Relaxed structures from a DFT study of gaseous iPr; name: isopropyl radical

They can include metastable forms and fragments. An ion may have rearranged or come apart. Learned potentials proposed many of the starting structures.

The neutral form of the molecule with SMILES C[CH]C (3 C and 7 H atoms, doublet), relaxed in ωB97X-D3(BJ):
10
pbc="F F F"
C 1.292 0.096 0.086
C -0.045 0.28 -0.543
C -1.266 -0.265 0.111
H 1.452 -0.948 0.381
H 1.392 0.694 1.006
H 2.103 0.391 -0.583
H -0.153 0.986 -1.359
H -1.124 -1.311 0.408
H -1.511 0.285 1.034
H -2.14 -0.209 -0.541

The cation of the molecule with SMILES C[CH]C (3 C and 7 H atoms, charge +1, singlet), relaxed in ωB97X-D3(BJ):
10
pbc="F F F"
C 1.236 -0.264 -0.244
C -0.052 0.365 -0.331
C -1.2 0.025 0.463
H 1.379 -0.904 0.626
H 2.067 0.415 -0.45
H 1.194 -0.919 -1.148
H -0.169 1.169 -1.063
H -1.114 -0.904 1.024
H -1.193 0.87 1.193
H -2.147 0.147 -0.07

The anion of the molecule with SMILES C[CH]C (3 C and 7 H atoms, charge -1, singlet), relaxed in ωB97X-D3(BJ):
10
pbc="F F F"
C 1.228 0.163 0.119
C -0.097 0.679 -0.409
C -1.225 -0.186 0.123
H 1.389 -0.944 -0.03
H 1.327 0.318 1.205
H 2.086 0.669 -0.346
H -0.088 0.6 -1.51
H -1.072 -1.294 -0.028
H -1.357 -0.066 1.21
H -2.191 0.062 -0.336
